Relaxed structures from a DFT study of these cases:
- W on Ga's site near the interface of amorphous Al2O3 on amorphous InGa3Zn2O8
- W on Ga's site with added H near the interface of amorphous Al2O3 on amorphous InGa3Zn2O8

They can include metastable forms and reference structures, such as a clean host or a free molecule. Learned potentials proposed many of the starting structures, and made any amorphous part.

A periodic cell (Al52Ga29HIn10O158WZn20, charge +2), relaxed in HSE06:
271
Lattice="11 0 0 0 11 0 0 0 25.3497" pbc="T T T"
O 7.847 9.362 0.211
Ga 8.327 3.917 0.265
O 0.276 9.916 0.279
In 2.522 3.904 0.418
Zn 7.445 0.283 0.588
Zn 3.602 0.685 0.678
O 5.586 7.201 0.665
Ga 5.531 5.247 0.932
Ga 9.577 9.098 0.912
Ga 3.446 7.346 0.97
O 3.68 5.474 1.124
O 8.958 5.485 1.091
O 5.822 3.199 1.194
In 10.984 6.202 1.21
O 1.52 7.731 1.169
O 8.999 2.85 1.615
O 2.995 2.306 1.671
Zn 10.943 2.893 1.683
O 3.292 10.12 1.74
O 0.368 1.008 1.761
Zn 1.447 9.702 1.882
O 9 10.533 2.122
O 6.291 0.355 2.16
O 0.773 4.503 2.322
O 9.881 7.786 2.302
Ga 6.06 2.09 2.6
Zn 8.31 6.394 2.728
O 3.949 7.82 2.748
O 5.996 5.521 2.763
Ga 10.289 0.38 3.129
O 7.265 7.993 3.06
Zn 8.701 3.623 3.307
Ga 5.633 7.293 3.305
Ga 2.835 2.003 3.445
Ga 3.873 9.887 3.443
In 7.314 10.005 3.409
O 0.386 9.837 3.589
O 4.662 2.535 3.84
Zn 4.787 4.564 3.874
O 0.97 6.74 3.896
Ga 10.719 8.081 3.925
O 7.266 2.421 3.967
Ga 1.286 4.836 4.058
O 2.882 0.35 4.15
O 10.001 1.84 4.28
O 8.711 5.227 4.269
Zn 2.82 7.149 4.273
O 5.453 9.767 4.355
O 1.78 2.972 4.549
O 3.138 5.224 4.69
O 8.634 10.662 4.917
O 3.007 8.906 5.028
O 5.207 7.221 5.147
Zn 1.62 10.287 5.104
Ga 8.317 1.493 5.229
Ga 5.517 2.433 5.526
O 5.902 4.251 5.604
O 10.045 8.016 5.604
Zn 10.717 2.932 5.825
O 0.553 4.709 5.802
Ga 4.691 8.854 5.918
In 7.807 4.967 6.149
O 6.665 1.151 6.155
Zn 4.809 5.853 6.384
O 8.769 2.864 6.494
In 2.483 3.863 6.474
Zn 10.743 6.336 6.518
In 9.114 9.537 6.646
O 4.074 2.435 6.712
O 0.619 10.269 6.711
O 4.602 10.374 7
O 7.109 9.116 7.179
O 1.006 2.505 7.401
O 9.165 5.762 7.398
Ga 6.374 10.786 7.411
O 1.252 7.077 7.506
O 6.313 5.955 7.636
Zn 1.527 0.636 7.672
O 3.652 5.089 7.771
O 4.266 7.964 7.826
Ga 0.825 8.777 7.841
O 8.791 0.236 7.988
Ga 4.447 1.843 8.398
In 8.044 2.204 8.463
O 10.068 8.926 8.541
Zn 2.826 6.73 8.573
O 6.132 1.139 8.72
In 6.268 7.79 8.697
Ga 3.899 9.704 8.656
O 3.149 0.649 8.807
Ga 5.457 4.747 8.872
O 2.092 9.348 9.004
O 7.179 3.987 9.119
Zn 8.95 5.072 9.138
Ga 0.404 2.687 9.162
O 0.307 0.799 9.509
O 9.701 3.189 9.504
O 4.497 3.227 9.608
O 5.55 9.656 9.583
Ga 9.642 10.845 9.637
O 1.621 3.865 9.908
O 7.801 7.242 9.997
Ga 9.511 7.869 10.013
O 5.263 6.061 10.194
O 10.27 6.233 10.179
Zn 1.951 0.004 10.296
O 8.284 0.958 10.48
Zn 6.352 0.194 10.559
Ga 3.137 3.261 10.825
O 2.437 6.788 10.755
O 9.791 9.463 10.98
In 0.745 5.305 11.189
Zn 7.134 5.796 11.169
O 3.061 9.831 11.33
O 2.567 1.658 11.512
In 9.163 2.497 11.63
Ga 4.165 6.277 11.697
Ga 2.316 8.324 11.923
O 8.125 4.394 12.044
H 5.963 9.002 12.028
O 10.899 3.475 12.108
O 3.55 4.533 12.105
O 5.474 0.928 12.16
O 10.63 0.675 12.348
Zn 3.776 0.133 12.557
O 5.964 6.697 12.575
Ga 10.412 9.854 12.691
Ga 1.223 1.436 12.793
O 0.708 8.428 12.937
O 3.556 7.507 13.043
O 8.281 8.112 13.019
O 0.602 5.636 13.236
W 6.624 8.247 13.399
Ga 6.342 1.794 13.492
O 8.212 1.768 13.529
O 2.093 10.988 13.598
O 6.158 3.609 13.732
Zn 4.274 4.13 13.814
Al 7.84 4.317 13.771
Al 0.106 4.033 13.852
O 1.281 2.701 14.038
O 6.52 9.975 14.076
Al 0.676 7.086 14.176
O 9.728 10.148 14.392
O 9.445 4.005 14.563
Ga 9.301 0.937 14.834
O 7.485 5.751 14.783
Al 3.692 7.505 14.906
O 4.219 5.721 15.029
O 5.767 7.667 15.089
O 5.547 1.411 15.197
O 2.041 6.784 15.209
O 10.283 7.309 15.196
O 3.428 9.278 15.214
Al 2.099 10.461 15.272
O 3.306 3.445 15.483
Al 6.389 10.899 15.577
Al 5.864 5.854 15.703
Al 1.474 2.518 15.818
O 0.782 4.289 15.755
Al 2.495 5.123 15.817
Al 8.765 6.547 15.791
Al 9.985 9.016 15.788
O 10.501 1.923 15.892
O 8.024 0.331 16.088
O 2.31 0.995 16.081
O 8.339 8.291 16.139
O 0.661 9.661 16.056
Al 4.785 2.746 16.238
Al 9.811 3.583 16.385
O 5.839 4.183 16.515
O 5.724 9.748 16.668
O 9.014 5.19 16.912
Al 6.718 8.276 16.866
Al 4.073 9.274 16.922
O 8.124 2.863 16.983
O 4.036 7.542 17.003
O 6.767 6.447 17.184
Al 7.369 4.412 17.395
Al 7.993 1.241 17.636
O 2.58 5.264 17.562
O 2.852 10.208 17.614
O 4.347 1.98 17.714
O 1.581 2.613 17.758
Al 1.113 9.627 17.829
Al 2.71 1.044 17.945
O 10.377 3.507 18.191
Al 2.86 6.911 18.154
O 1.459 7.953 18.241
O 10.302 9.146 18.266
O 6.555 0.615 18.387
Al 1.258 4.343 18.402
O 9.447 0.873 18.534
O 0.956 0.263 18.591
Al 10.99 1.846 18.567
O 0.205 5.752 18.608
O 6.968 8.527 18.583
Al 9.558 5.076 18.977
Al 7.335 6.813 19.017
Al 10.82 7.462 19.013
O 7.584 4.792 19.098
O 9.077 6.856 19.096
Al 5.184 1.536 19.261
Al 9.554 10.313 19.41
O 4.687 9.333 19.516
Al 6.419 9.973 19.593
O 3.407 0.937 19.683
O 3.526 6.752 19.753
O 1.971 4.262 20.095
O 6.016 6.41 20.126
O 6.063 2.854 20.188
O 0.558 1.945 20.26
O 8.063 10.252 20.272
Al 1.08 0.193 20.495
Al 4.933 7.825 20.548
O 5.677 0.412 20.647
Al 6.195 4.65 20.566
O 2.147 9.748 20.594
O 9.884 4.72 20.688
O 0.245 7.486 20.731
Al 3.837 10.458 20.671
O 10.534 10.38 20.826
Al 3.027 5.5 20.863
Al 1.41 3.039 21.273
O 6.341 8.765 21.306
O 4.445 4.579 21.401
Al 6.676 1.699 21.564
Al 0.14 5.819 21.584
Al 1.783 8.178 21.55
O 3.682 8.223 21.837
Al 7.699 9.665 21.909
O 8.35 2.384 21.954
O 7.267 4.889 22.035
O 1.895 6.277 21.957
Al 8.938 4.228 22.113
O 1.089 0.46 22.287
O 2.775 2.461 22.28
O 0.518 4.008 22.405
O 3.952 10.918 22.496
Al 10.704 10.24 22.624
Al 4.225 3.38 22.681
O 9.167 9.093 22.736
O 7.093 0.151 22.782
O 9.85 5.981 22.828
O 5.705 2.449 22.868
O 0.891 8.873 23.045
Al 2.559 0.837 23.062
Al 6.641 5.783 23.432
O 5.08 6.42 23.357
Al 4.268 7.924 23.45
Al 9.326 7.488 23.537
Al 5.434 10.827 23.492
Al 8.755 1.74 23.564
O 10.06 0.569 23.915
O 9.335 3.604 23.925
O 7.64 7.144 23.978
O 5.489 9.137 24.038
Al 0.104 3.983 24.075
O 4.117 3.489 24.439
O 2.962 8.047 24.619
O 2.161 0.566 24.714
Al 5.762 2.586 24.767
O 6.704 4.622 24.823
Al 1.129 8.421 24.779
O 5.203 0.841 24.92
O 7.58 1.963 24.877
O 0.973 5.179 24.996
O 10.339 7.728 24.974
Al 6.64 8.203 25.022
O 0.596 2.627 25.093
Al 0.463 0.775 25.253

A periodic cell (Al52Ga29HIn10O158WZn20, charge +1, net moment 1 μB), relaxed in HSE06:
271
Lattice="11 0 0 0 11 0 0 0 25.3497" pbc="T T T"
O 7.85 9.355 0.214
Ga 8.328 3.914 0.271
O 0.276 9.913 0.281
In 2.519 3.899 0.422
Zn 7.465 0.28 0.598
Zn 3.603 0.677 0.681
O 5.591 7.199 0.674
Ga 5.529 5.243 0.934
Ga 9.578 9.088 0.916
Ga 3.445 7.345 0.969
O 3.678 5.473 1.115
O 8.963 5.48 1.096
O 5.822 3.189 1.199
In 10.988 6.197 1.216
O 1.519 7.727 1.166
O 8.995 2.845 1.621
O 2.997 2.3 1.671
Zn 10.938 2.886 1.688
O 3.294 10.104 1.731
O 0.363 1.002 1.766
Zn 1.446 9.699 1.886
O 9 10.529 2.122
O 6.293 0.341 2.156
O 0.782 4.491 2.316
O 9.883 7.779 2.306
Ga 6.059 2.075 2.603
Zn 8.312 6.372 2.743
O 3.948 7.809 2.745
O 5.995 5.511 2.762
Ga 10.287 0.371 3.141
O 7.271 7.979 3.063
Zn 8.706 3.588 3.333
Ga 5.634 7.286 3.302
Ga 2.84 1.996 3.447
Ga 3.872 9.865 3.438
In 7.316 9.993 3.413
O 0.387 9.829 3.59
O 4.667 2.516 3.846
Zn 4.804 4.548 3.891
O 0.978 6.73 3.876
Ga 10.725 8.069 3.93
O 7.266 2.386 3.972
O 2.882 0.335 4.132
Ga 1.292 4.823 4.055
O 9.993 1.835 4.283
O 8.699 5.202 4.28
Zn 2.827 7.134 4.282
O 5.456 9.742 4.342
O 1.781 2.96 4.547
O 3.14 5.209 4.679
O 8.65 10.641 4.913
O 3.011 8.896 5.019
O 5.196 7.202 5.138
Zn 1.631 10.283 5.108
Ga 8.309 1.464 5.248
Ga 5.516 2.402 5.541
O 5.905 4.223 5.607
O 10.042 7.993 5.601
Zn 10.702 2.932 5.842
O 0.551 4.702 5.792
Ga 4.699 8.84 5.922
O 6.659 1.112 6.167
In 7.803 4.951 6.174
Zn 4.805 5.841 6.387
O 8.765 2.836 6.501
In 2.478 3.857 6.48
Zn 10.75 6.323 6.541
O 4.067 2.426 6.715
In 9.092 9.504 6.655
O 0.622 10.263 6.702
O 4.584 10.379 6.975
O 7.084 9.089 7.158
O 0.999 2.508 7.402
O 9.186 5.715 7.412
O 1.284 7.067 7.484
Ga 6.351 10.756 7.466
O 6.319 5.948 7.616
Zn 1.51 0.632 7.681
O 3.645 5.085 7.761
O 4.259 7.964 7.807
Ga 0.831 8.761 7.824
O 8.777 0.204 8.007
Ga 4.444 1.855 8.411
In 8.04 2.19 8.478
O 10.072 8.87 8.498
Zn 2.836 6.719 8.608
Ga 3.88 9.71 8.628
O 6.127 1.153 8.729
In 6.247 7.765 8.714
O 3.146 0.652 8.802
Ga 5.47 4.754 8.887
O 2.083 9.354 8.993
O 7.177 3.979 9.093
Ga 0.404 2.698 9.171
Zn 8.923 5.079 9.177
O 0.308 0.802 9.489
O 9.696 3.18 9.508
O 5.572 9.691 9.495
O 4.494 3.244 9.611
Ga 9.639 10.866 9.658
O 1.63 3.871 9.901
O 7.82 7.198 9.964
Ga 9.522 7.855 9.991
O 5.235 6.122 10.135
O 10.287 6.226 10.183
Zn 1.954 0.018 10.303
O 8.278 0.963 10.489
Zn 6.343 0.176 10.588
Ga 3.143 3.272 10.84
O 2.441 6.793 10.752
O 9.801 9.456 10.938
In 0.775 5.316 11.194
Zn 7.151 5.873 11.272
O 3.07 9.835 11.314
O 2.558 1.664 11.504
In 9.166 2.505 11.64
Ga 4.241 6.294 11.737
Ga 2.323 8.326 11.911
H 6.016 9.025 11.893
O 8.151 4.395 12.044
O 5.44 0.986 12.122
O 10.917 3.471 12.102
O 3.551 4.551 12.105
O 10.652 0.645 12.286
Zn 3.796 0.111 12.568
O 5.923 6.55 12.638
Ga 10.384 9.836 12.668
Ga 1.222 1.423 12.785
O 0.703 8.428 12.921
O 3.559 7.544 13.045
O 8.299 8.159 12.95
O 0.614 5.631 13.24
W 6.639 8.322 13.322
Ga 6.349 1.724 13.509
O 8.229 1.757 13.529
O 2.105 10.986 13.596
O 6.181 3.56 13.729
Al 0.11 4.028 13.849
Zn 4.333 4.151 13.798
Al 7.839 4.301 13.768
O 1.252 2.672 14.047
O 6.457 10.114 14.058
Al 0.689 7.09 14.168
O 9.735 10.17 14.377
O 9.453 3.987 14.561
O 7.507 5.726 14.795
Ga 9.29 0.945 14.859
Al 3.722 7.522 14.899
O 4.212 5.724 15.028
O 5.771 7.692 15.111
O 5.546 1.435 15.232
O 2.051 6.802 15.207
O 10.283 7.315 15.171
O 3.413 9.287 15.229
Al 2.087 10.465 15.27
O 3.299 3.449 15.478
Al 6.377 10.907 15.59
Al 5.877 5.885 15.655
Al 9.975 9.02 15.746
Al 1.492 2.529 15.82
O 0.789 4.293 15.752
Al 2.51 5.135 15.806
Al 8.765 6.559 15.785
O 10.495 1.92 15.926
O 8.022 0.34 16.111
O 2.304 0.993 16.09
O 8.35 8.302 16.146
O 0.644 9.668 16.064
Al 4.784 2.767 16.241
Al 9.815 3.593 16.384
O 5.831 4.207 16.502
O 5.707 9.781 16.706
Al 6.686 8.28 16.811
O 9.038 5.207 16.916
Al 4.062 9.285 16.923
O 8.122 2.89 16.987
O 4.038 7.556 17.023
O 6.787 6.442 17.171
Al 7.364 4.452 17.37
Al 7.992 1.267 17.64
O 2.573 5.274 17.558
O 2.845 10.212 17.638
O 4.341 2.002 17.723
O 1.585 2.619 17.764
Al 1.103 9.632 17.836
Al 2.71 1.05 17.948
O 10.386 3.521 18.195
Al 2.856 6.919 18.153
O 1.454 7.958 18.248
O 10.311 9.157 18.311
O 6.559 0.638 18.404
Al 1.254 4.352 18.398
O 0.948 0.271 18.6
O 9.438 0.895 18.554
Al 10.99 1.855 18.561
O 0.206 5.763 18.632
O 6.946 8.534 18.552
Al 9.552 5.087 18.971
Al 7.329 6.832 18.99
Al 10.814 7.476 19.024
O 7.581 4.797 19.088
O 9.071 6.866 19.105
Al 5.179 1.553 19.265
Al 9.55 10.33 19.42
O 4.688 9.344 19.535
Al 6.416 9.991 19.554
O 3.404 0.949 19.692
O 3.52 6.761 19.757
O 1.975 4.266 20.096
O 6.016 6.419 20.112
O 6.06 2.865 20.198
O 0.556 1.954 20.262
O 8.051 10.237 20.265
Al 1.073 0.203 20.5
Al 4.935 7.832 20.548
Al 6.206 4.663 20.551
O 2.144 9.758 20.608
O 5.675 0.421 20.651
O 9.876 4.726 20.688
O 0.239 7.497 20.745
Al 3.837 10.471 20.674
O 10.52 10.405 20.843
Al 3.027 5.506 20.861
Al 1.413 3.045 21.271
O 6.336 8.747 21.335
O 4.448 4.591 21.405
Al 6.672 1.705 21.564
Al 0.135 5.822 21.578
Al 1.782 8.182 21.553
O 3.678 8.217 21.842
Al 7.691 9.659 21.903
O 8.347 2.385 21.956
O 7.266 4.893 22.035
O 1.889 6.275 21.957
Al 8.937 4.23 22.112
O 1.087 0.47 22.296
O 2.777 2.468 22.284
O 0.511 4.005 22.405
O 3.952 10.92 22.502
Al 10.701 10.245 22.631
Al 4.229 3.389 22.682
O 9.162 9.094 22.739
O 7.096 0.151 22.784
O 9.85 5.98 22.831
O 5.706 2.454 22.873
Al 2.56 0.844 23.066
O 0.89 8.878 23.05
Al 6.642 5.781 23.435
O 5.08 6.418 23.378
Al 9.324 7.488 23.537
Al 4.27 7.924 23.451
Al 5.437 10.824 23.493
Al 8.748 1.736 23.564
O 10.055 0.568 23.922
O 9.331 3.602 23.929
O 7.642 7.14 23.984
O 5.486 9.137 24.049
Al 0.1 3.982 24.075
O 4.116 3.489 24.442
O 2.962 8.047 24.619
O 2.159 0.569 24.718
Al 5.759 2.581 24.771
O 6.705 4.619 24.828
Al 1.128 8.42 24.78
O 5.197 0.84 24.918
O 7.578 1.956 24.881
O 0.972 5.176 24.996
O 10.339 7.725 24.974
Al 6.64 8.199 25.026
O 0.591 2.626 25.097
Al 0.461 0.773 25.258

A periodic cell (Al52Ga29HIn10O158WZn20), relaxed in HSE06:
271
Lattice="11 0 0 0 11 0 0 0 25.3497" pbc="T T T"
O 7.867 9.364 0.175
Ga 8.338 3.94 0.254
O 0.278 9.908 0.255
In 2.519 3.902 0.428
Zn 7.544 0.305 0.635
O 5.579 7.196 0.62
Zn 3.596 0.674 0.677
Ga 5.528 5.246 0.931
Ga 9.583 9.09 0.898
Ga 3.446 7.354 0.968
O 3.677 5.48 1.1
O 8.968 5.507 1.064
O 5.808 3.199 1.179
In 0 6.199 1.22
O 1.521 7.734 1.152
O 9.008 2.861 1.581
O 2.984 2.29 1.662
Zn 10.952 2.868 1.691
O 3.287 10.097 1.72
O 0.351 0.98 1.754
Zn 1.431 9.72 1.885
O 6.295 0.36 2.138
O 8.994 10.548 2.082
O 0.801 4.484 2.291
O 9.881 7.795 2.285
Ga 6.055 2.095 2.594
Zn 8.304 6.398 2.714
O 3.95 7.811 2.74
O 5.99 5.529 2.751
O 7.253 8.008 3.002
Ga 10.263 0.372 3.156
Zn 8.747 3.604 3.311
Ga 5.634 7.3 3.323
Ga 2.834 2 3.448
Ga 3.858 9.867 3.436
In 7.305 10.014 3.413
O 0.379 9.834 3.589
O 4.658 2.527 3.832
O 0.962 6.733 3.834
O 7.279 2.438 3.925
Zn 4.792 4.568 3.888
Ga 10.711 8.073 3.923
Ga 1.289 4.823 4.046
O 2.862 0.333 4.124
O 9.989 1.895 4.241
O 8.711 5.239 4.239
Zn 2.806 7.144 4.274
O 5.446 9.74 4.332
O 1.776 2.974 4.538
O 3.127 5.233 4.668
O 8.691 10.689 4.854
O 3.01 8.899 5.022
Zn 1.617 10.278 5.126
Ga 8.299 1.511 5.214
O 5.222 7.21 5.151
Ga 5.48 2.425 5.543
O 5.886 4.243 5.594
O 10.027 8.012 5.593
Zn 10.689 2.943 5.848
O 0.537 4.721 5.78
Ga 4.703 8.848 5.932
O 6.64 1.113 6.082
In 7.808 4.975 6.127
Zn 4.816 5.848 6.402
O 8.732 2.883 6.481
In 2.455 3.88 6.5
Zn 10.739 6.345 6.528
In 9.127 9.564 6.642
O 4.033 2.427 6.712
O 0.603 10.27 6.733
O 4.611 10.389 6.991
O 7.107 9.115 7.13
O 0.965 2.507 7.405
O 9.163 5.759 7.396
Ga 6.396 10.799 7.415
O 1.236 7.094 7.516
O 6.33 5.94 7.643
Zn 1.534 0.658 7.661
O 3.65 5.102 7.785
O 4.284 7.969 7.798
Ga 0.804 8.788 7.892
O 8.741 0.255 7.985
Ga 4.428 1.851 8.405
In 8.029 2.257 8.483
Zn 2.826 6.753 8.572
O 10.05 8.974 8.615
Ga 3.913 9.709 8.643
O 6.128 1.17 8.701
In 6.302 7.797 8.687
O 3.139 0.641 8.819
Ga 5.457 4.755 8.9
O 2.115 9.322 9.023
Ga 0.383 2.689 9.182
Zn 8.951 5.132 9.156
O 7.179 4.034 9.254
O 9.688 3.228 9.527
O 0.269 0.812 9.613
O 4.486 3.228 9.626
O 5.566 9.666 9.564
Ga 9.608 10.839 9.643
O 1.603 3.888 9.901
O 7.809 7.254 10.03
Ga 9.516 7.907 10.112
O 5.258 6.085 10.205
O 10.269 6.259 10.236
Zn 1.933 10.967 10.293
O 8.265 0.957 10.518
Zn 6.341 0.204 10.556
Ga 3.107 3.267 10.818
O 2.44 6.816 10.772
O 9.842 9.507 11.081
In 0.78 5.335 11.198
Zn 7.139 5.757 11.169
O 3.069 9.838 11.357
O 2.486 1.677 11.515
In 9.099 2.568 11.607
Ga 4.157 6.283 11.695
Ga 2.314 8.337 11.949
H 6.048 8.955 12.003
O 8.13 4.403 12.117
O 3.497 4.551 12.106
O 5.426 0.934 12.159
O 10.938 3.378 12.151
Zn 3.683 0.215 12.542
O 5.969 6.67 12.6
O 10.41 0.757 12.793
Ga 1.09 1.565 12.764
Ga 10.402 9.834 12.82
O 8.319 8.026 13.039
O 0.735 8.431 13.014
O 3.567 7.503 13.059
O 0.586 5.641 13.259
W 6.66 8.203 13.394
O 1.967 0.046 13.549
Ga 6.267 1.826 13.479
O 8.13 2.005 13.632
O 6.063 3.631 13.754
Zn 4.186 4.121 13.814
Al 7.843 4.16 13.832
Al 0.133 4.045 13.879
O 1.364 2.768 14.062
O 6.561 9.939 14.051
Al 0.679 7.083 14.223
O 9.682 10.047 14.512
O 9.502 4.056 14.619
Ga 9.399 0.937 14.697
O 7.49 5.65 14.828
Al 3.7 7.499 14.903
O 4.21 5.708 15.058
O 5.778 7.633 15.1
O 5.533 1.374 15.194
O 2.055 6.779 15.238
O 3.415 9.305 15.166
Al 2.062 10.477 15.192
O 10.321 7.283 15.29
O 3.314 3.436 15.537
Al 6.446 10.887 15.531
Al 5.871 5.795 15.687
Al 1.501 2.513 15.83
O 0.815 4.293 15.836
Al 8.792 6.492 15.767
O 10.541 1.927 15.882
Al 2.519 5.122 15.852
Al 9.985 8.982 15.947
O 8.058 0.376 16.023
O 0.708 9.644 16.049
O 2.325 0.969 16.077
Al 4.802 2.714 16.229
O 8.315 8.207 16.156
Al 9.839 3.577 16.4
O 5.843 4.138 16.532
O 5.749 9.751 16.631
Al 6.677 8.223 16.834
Al 4.084 9.319 16.843
O 8.15 2.88 16.996
O 9.027 5.191 16.963
O 4.031 7.591 16.99
O 6.712 6.394 17.213
Al 7.368 4.419 17.402
Al 8.019 1.236 17.579
O 2.608 5.285 17.596
O 4.369 1.952 17.71
O 2.907 10.206 17.656
O 1.611 2.591 17.772
Al 1.171 9.632 17.794
Al 2.741 1.035 17.941
O 10.269 9.138 18.138
O 10.409 3.499 18.202
Al 2.879 6.944 18.154
O 1.458 7.966 18.255
O 6.593 0.608 18.372
Al 1.256 4.343 18.374
O 9.463 0.865 18.506
O 0.963 0.238 18.582
Al 0.011 1.832 18.55
O 0.203 5.755 18.589
O 6.945 8.51 18.555
Al 9.556 5.08 18.959
Al 7.327 6.806 19.006
Al 10.82 7.454 18.991
O 7.589 4.787 19.113
O 9.075 6.867 19.109
Al 5.212 1.528 19.249
Al 9.564 10.3 19.36
O 4.71 9.332 19.547
Al 6.434 9.97 19.557
O 3.421 0.94 19.691
O 3.531 6.768 19.758
O 1.96 4.261 20.083
O 6.018 6.405 20.13
O 6.073 2.851 20.18
O 8.082 10.215 20.241
O 0.565 1.924 20.251
Al 1.093 0.175 20.477
O 5.706 0.409 20.631
Al 6.206 4.646 20.559
Al 4.95 7.825 20.566
O 2.166 9.74 20.588
O 9.89 4.719 20.671
O 0.254 7.487 20.709
Al 3.851 10.459 20.667
Al 3.029 5.494 20.842
O 10.551 10.343 20.78
Al 1.406 3.034 21.258
O 6.364 8.74 21.323
O 4.441 4.564 21.38
Al 1.798 8.171 21.539
Al 6.683 1.7 21.557
Al 0.141 5.817 21.563
O 3.687 8.22 21.844
O 8.358 2.38 21.941
O 1.895 6.268 21.939
Al 7.71 9.661 21.891
O 7.274 4.882 22.03
Al 8.949 4.23 22.102
O 1.091 0.44 22.267
O 2.769 2.455 22.27
O 0.51 3.996 22.394
O 3.964 10.921 22.482
Al 10.71 10.225 22.598
Al 4.222 3.376 22.672
O 9.179 9.089 22.715
O 7.1 0.149 22.763
O 9.848 5.984 22.801
O 5.708 2.453 22.855
O 0.898 8.862 23.027
Al 2.56 0.828 23.051
O 5.085 6.411 23.314
Al 6.646 5.782 23.424
Al 9.329 7.486 23.527
Al 4.279 7.915 23.452
Al 5.443 10.827 23.49
Al 8.754 1.737 23.555
O 10.06 0.563 23.89
O 9.336 3.604 23.91
O 7.644 7.146 23.963
O 5.493 9.138 24.032
Al 0.109 3.968 24.07
O 4.111 3.493 24.425
O 2.965 8.041 24.605
O 2.155 0.554 24.699
Al 5.755 2.579 24.763
O 6.71 4.625 24.814
Al 1.132 8.416 24.769
O 5.17 0.851 24.893
O 7.575 1.948 24.862
O 0.972 5.171 24.981
O 10.35 7.719 24.953
Al 6.652 8.21 25.016
O 0.592 2.61 25.082
Al 0.46 0.763 25.247
